Relaxed structures from a DFT study of these cases:
- Sn on In's site with added H near the interface of amorphous HfO2 on amorphous In2O3
- Sn on In's site near the interface of amorphous HfO2 on amorphous In2O3

They can include metastable forms and reference structures, such as a clean host or a free molecule. Learned potentials proposed many of the starting structures, and made any amorphous part.

A periodic cell (HHf40In51O158Sn, charge +2), relaxed in r2SCAN:
251
Lattice="11 0 0 0 11 0 0 0 26.2338" pbc="T T T"
O 10.886 9.513 0.013
Hf 7.723 8.151 0.191
Hf 5.627 5.459 0.308
O 9.53 7.173 0.272
O 5.831 9.484 0.276
O 10.955 4.602 0.452
In 1.818 5.688 0.509
O 3.919 6.416 0.51
In 9.819 0.248 0.63
O 1.052 0.851 0.586
O 7.712 0.908 0.748
O 2.696 3.685 1.001
O 2.767 9.684 1.127
In 4.281 8.283 1.322
In 5.707 0.357 1.389
In 0.744 2.914 1.408
O 3.762 1.285 1.6
O 6.531 7.186 1.616
O 8.685 9.378 1.642
O 9.893 2.005 1.903
In 10.741 8.33 1.861
In 7.904 2.866 2.004
O 1.525 7.234 2.047
O 5.571 4.616 2.107
In 2.107 0.166 2.449
O 6.079 2.033 2.644
In 4.177 3.086 2.683
O 0.993 4.762 2.935
O 0.192 10.193 3.102
O 8.174 4.697 3.155
O 1.339 1.956 3.32
O 4.314 7.453 3.348
In 7.514 9.222 3.297
O 5.636 10.191 3.258
In 6.303 6.062 3.443
In 10.12 5.359 3.557
In 2.371 6.416 3.739
O 10.033 7.465 3.723
In 10.271 1.444 3.939
O 8.236 1.965 4.051
O 3.478 4.514 4.18
O 7.124 7.643 4.488
O 2.703 10.533 4.499
In 6.349 0.953 4.552
O 4.332 2.015 4.643
In 1.543 3.605 4.668
O 10.377 3.465 4.809
In 4.298 9.035 4.796
O 7.954 10.43 4.931
In 0.82 9.542 5.014
In 8.147 3.727 5.231
O 2.285 8.015 5.218
O 6.324 5.089 5.386
O 1.315 5.573 5.616
In 8.921 7.561 5.595
O 9.178 5.53 5.711
O 10.724 0.518 5.763
In 4.772 3.726 5.813
In 3.237 0.854 6.089
O 6.696 2.465 6.182
O 5.158 10.723 6.163
O 1.777 2.484 6.435
O 10.398 8.877 6.467
O 4.657 7.92 6.602
In 9.004 10.526 6.675
In 10.746 4.955 6.949
In 2.675 6.724 6.928
In 6.032 6.328 7.175
O 7.627 7.882 7.215
O 4.161 5.184 7.276
O 4.192 2.323 7.449
Sn 0.387 1.501 7.531
O 9.93 3 7.602
O 1.857 10.928 7.57
In 6.006 1.337 7.789
In 5.776 9.298 7.885
O 7.444 10.767 8.084
O 1.488 4.87 8.216
O 10.19 0.098 8.398
O 10.168 6.371 8.423
O 1.761 7.669 8.507
In 3.01 3.591 8.581
O 7.328 5.087 8.569
In 0.368 9.193 8.579
O 4.713 10.916 8.946
In 8.324 7.102 9.093
O 5.931 7.569 9.089
H 0.029 3.982 9.191
O 1.448 2.081 9.324
In 8.637 3.343 9.314
O 6.636 2.349 9.531
In 2.69 0.267 9.58
O 9.574 8.843 9.687
In 0.889 6.118 9.753
O 10.499 4.206 9.975
In 8.629 10.753 10.033
O 4.075 4.129 10.221
In 6.057 4.48 10.168
O 1.393 9.893 10.381
O 9.332 1.743 10.637
In 5.605 0.777 10.789
O 6.656 9.949 10.784
In 5.661 7.95 11.148
In 0.371 2.704 11.199
O 7.877 4.225 11.249
O 7.933 7.255 11.168
O 3.528 7.38 11.233
O 3.631 1.102 11.263
O 1.66 4.721 11.477
O 0.458 7.137 11.465
O 5.744 5.859 11.733
In 9.68 8.235 11.84
In 1.987 8.592 11.914
In 3.656 5.386 11.996
O 8.99 10.24 12.093
In 8.272 2.563 12.438
O 6.71 1.174 12.452
O 1.087 1.583 12.825
O 10.242 3.636 12.821
In 7.673 5.823 12.753
In 3.135 2.162 13.003
In 0.248 5.471 12.976
O 4.456 3.688 13.125
O 5.822 8.626 13.159
In 7.112 10.242 13.206
O 0.21 9 13.307
O 9.505 6.736 13.411
O 3.147 9.083 13.555
In 10.229 10.786 13.68
O 9.278 1.585 14.023
O 7.212 3.482 14.15
O 1.546 4.018 14.24
O 3.986 6.086 14.162
O 3.697 0.981 14.592
Hf 0.161 2.636 14.603
O 6.717 6.009 14.589
Hf 4.532 8.098 14.74
O 8.806 9.346 14.663
Hf 5.405 4.317 14.822
O 0.803 6.461 14.755
In 2.251 10.443 14.818
O 6.906 0.344 15.129
O 0.506 0.538 15.184
Hf 10.478 7.975 15.182
Hf 2.445 5.513 15.539
Hf 7.95 2.214 15.624
O 9.694 3.631 15.636
O 1.213 8.852 15.729
O 6.231 8.449 15.8
O 3.592 3.853 15.922
O 3.873 9.755 16.089
Hf 4.936 0.626 16.211
O 5.912 2.61 16.251
O 9.227 6.527 16.266
O 3.367 7.198 16.338
Hf 7.153 6.833 16.461
Hf 8.073 10.062 16.507
O 9.147 0.817 16.578
O 0.912 2.459 16.596
O 5.702 5.357 16.719
O 10.036 9.332 16.902
Hf 9.408 4.73 17.283
Hf 0.103 0.787 17.426
O 1.754 5.069 17.38
Hf 2.292 8.541 17.393
O 8.051 3.228 17.474
O 6.263 10.728 17.483
O 3.658 1.178 17.624
Hf 2.579 3.134 17.658
O 7.821 8.365 17.771
O 1.514 10.423 17.895
Hf 6.254 3.988 18.017
O 0.675 7.49 18.111
O 7.664 5.612 18.247
O 4.409 3.448 18.558
O 10.618 4.461 18.786
Hf 9.943 8.622 18.829
O 8.491 10.379 18.817
O 10.073 1.58 19.042
O 1.494 1.689 18.954
Hf 6.576 9.681 19.138
O 3.179 9.057 19.208
Hf 2.927 0.166 19.382
Hf 1.216 5.837 19.365
O 5.837 7.847 19.377
O 2.135 3.902 19.645
O 3.156 6.274 19.57
O 9.067 7.193 19.903
O 4.97 10.741 19.904
Hf 0.237 2.943 20.141
O 6.144 4.472 20.086
Hf 7.154 6.406 20.207
O 10.512 9.918 20.252
Hf 8.944 0.606 20.431
Hf 4.093 3.686 20.527
Hf 4.032 7.675 20.511
O 7.209 1.807 20.597
O 0.51 7.436 20.629
O 3.672 1.717 20.786
O 7.19 10.251 21.063
O 0.287 4.92 21.188
O 1.936 10.763 21.215
O 8.431 5.143 21.299
O 9.583 2.495 21.352
Hf 5.622 0.792 21.528
O 5.487 6.645 21.503
Hf 0.858 9.106 21.723
Hf 7.456 3.497 21.836
Hf 9.911 6.536 21.832
O 1.089 2.473 22.002
O 3.197 4.732 21.991
O 7.805 7.605 21.99
O 2.796 8.075 22.045
O 5.375 2.864 22.154
O 9.332 0.129 22.38
O 10.024 8.529 22.633
O 4.266 10.933 22.732
Hf 2.473 1.069 22.824
Hf 8.059 9.56 22.881
Hf 1.325 4.45 23.02
O 6.468 4.785 23.215
O 0.671 6.473 23.199
Hf 10.239 1.791 23.292
Hf 6.485 6.81 23.362
O 6.795 0.335 23.531
O 8.223 2.799 23.53
Hf 4.449 4.4 23.614
O 6.175 8.841 23.653
O 0.819 0.603 23.84
O 2.995 2.828 23.817
O 1.171 9.048 23.815
O 9.237 6.286 23.896
O 10.773 3.657 24.027
O 4.563 6.439 23.959
Hf 2.635 7.318 23.997
O 2.494 5.233 24.525
Hf 5.036 10.315 24.531
Hf 10.484 7.877 24.672
O 8.607 9.029 24.795
O 3.144 0.432 24.869
O 3.537 8.909 24.943
O 9.356 1.137 25.032
Hf 7.425 1.771 25.086
In 9.4 4.745 25.314
O 6.911 6.569 25.399
O 4.977 3.873 25.511
Hf 1.782 10.098 25.546
O 5.479 1.133 25.588
O 1.286 7.389 25.604
In 3.534 2.248 25.872
O 7.801 3.649 26.197
